Relaxed surfaces of La2Pd15Au2 (R-3m)

Miller indices refer to the conventional cell with roughly a = 9.2 Å, c = 13.7 Å. A slab's termination, or an adsorbate's site, needn't be the most stable one. Unless it was free, the lattice is the bulk crystal's, which may come from another functional.

A (11-20) slab (12 Au, 12 La and 90 Pd atoms), relaxed in r2SCAN:
114
Lattice="6.9678 0 0 -3.1839 20.6594 0 0 0 29.3809" pbc="T T F"
Pd 4.427 5.136 7.696
Pd 0.777 8.625 7.827
Pd 1.103 1.672 7.864
Au 1.89 6.146 7.94
Au 0.008 4.148 7.962
La 4.95 1.771 8.324
La 3.889 8.547 8.33
Pd 2.715 3.635 9.048
Pd -0.823 6.666 9.013
Pd 4.836 13.753 9.714
Pd 1.758 10.333 9.774
Pd 0.83 17.231 9.779
Pd -3.062 20.644 9.816
Pd 2.662 1.025 10.017
Pd -0.787 9.279 9.983
Pd 4.314 11.173 9.953
Pd 2.328 12.913 9.989
Pd 0.328 14.643 10.043
Pd 3.338 18.074 10.035
Pd 1.351 19.802 9.991
Pd -1.628 16.342 10.07
Pd 5.268 4.169 10.175
Pd 3.591 6.154 10.159
Pd 1.356 7.707 10.218
Pd 0.536 2.601 10.258
Pd 2.839 15.49 10.48
Pd 0.945 5.153 10.722
Pd -0.155 12.044 10.725
Pd -1.144 18.935 10.76
Pd 5.202 1.566 11.129
Pd 3.618 8.774 11.171
La 5.861 6.812 12.329
Pd -1.58 10.361 12.312
Au 2.79 11.413 12.332
Pd 1.446 13.951 12.327
Au 0.999 9.295 12.41
Pd 4.23 17.059 12.365
Au 2.876 19.594 12.386
Pd 0.283 20.623 12.35
Au 0.896 1.041 12.471
La 2.985 3.511 12.451
Pd -0.486 3.633 12.492
Pd 2.36 6.679 12.462
La -2.05 13.888 12.478
La 0.786 17.12 12.559
Pd 0.14 11.911 13.621
Pd -1.442 19.126 13.633
Pd 5.086 1.554 13.831
Pd 3.881 8.641 13.925
Pd 2.862 15.507 14.217
Pd 0.877 5.162 14.323
Pd 4.549 11.34 14.63
Pd 2.407 12.923 14.618
Pd 0.265 14.536 14.647
Pd 2.573 0.958 14.734
Pd 3.466 6.036 14.722
Pd 1.419 7.747 14.69
Pd -0.628 9.459 14.659
Pd -1.481 16.519 14.667
Pd 3.311 18.077 14.69
Pd 1.135 19.635 14.714
Pd 0.431 2.571 14.763
Pd 5.257 4.155 14.751
Pd 1.961 10.332 15.058
Pd 3.76 20.647 15.164
Pd -1.043 6.854 15.456
Pd 4.72 13.94 15.55
Pd 1.096 17.028 15.748
Pd 2.698 3.584 15.76
La -1.132 19.034 16.822
La 4.888 1.607 16.903
Pd 0.478 8.815 16.919
Pd 3.324 11.861 16.889
La -0.147 11.984 16.93
Au 1.942 14.454 16.91
Au 0.048 4.081 17.049
Au 1.839 6.2 16.971
Pd -0.629 15.531 17.031
Au 3.746 16.56 16.995
Pd 2.391 19.095 17.016
Pd 1.392 1.543 17.054
Pd 4.418 5.133 17.069
La 3.945 8.682 17.052
Pd -0.78 6.721 18.21
Pd 4.604 13.929 18.252
Pd 0.798 17.219 18.621
Pd 2.992 3.451 18.656
Pd 1.893 10.342 18.659
Pd -0.001 0.004 18.9
Pd 2.302 12.894 19.123
Pd 1.482 7.787 19.163
Pd -0.753 9.341 19.222
Pd 4.537 11.326 19.206
Pd 2.51 0.852 19.338
Pd 3.284 18.08 19.346
Pd 1.282 19.812 19.311
Pd 0.51 2.582 19.392
Pd 5.491 4.321 19.428
Pd 3.625 6.216 19.398
Pd 0.175 14.47 19.363
Pd -1.697 16.352 19.39
Pd 1.08 5.161 19.607
Pd 2.716 15.51 19.565
Pd -1.176 18.923 19.602
Pd 4.969 1.742 19.667
Pd 0.123 11.86 20.333
Pd 3.661 8.829 20.368
La -1.051 6.948 21.051
La -2.112 13.723 21.057
Au 0.948 9.349 21.441
Au 2.83 11.347 21.419
Pd 1.735 13.822 21.517
Pd 2.061 6.869 21.554
Pd -1.589 10.358 21.685
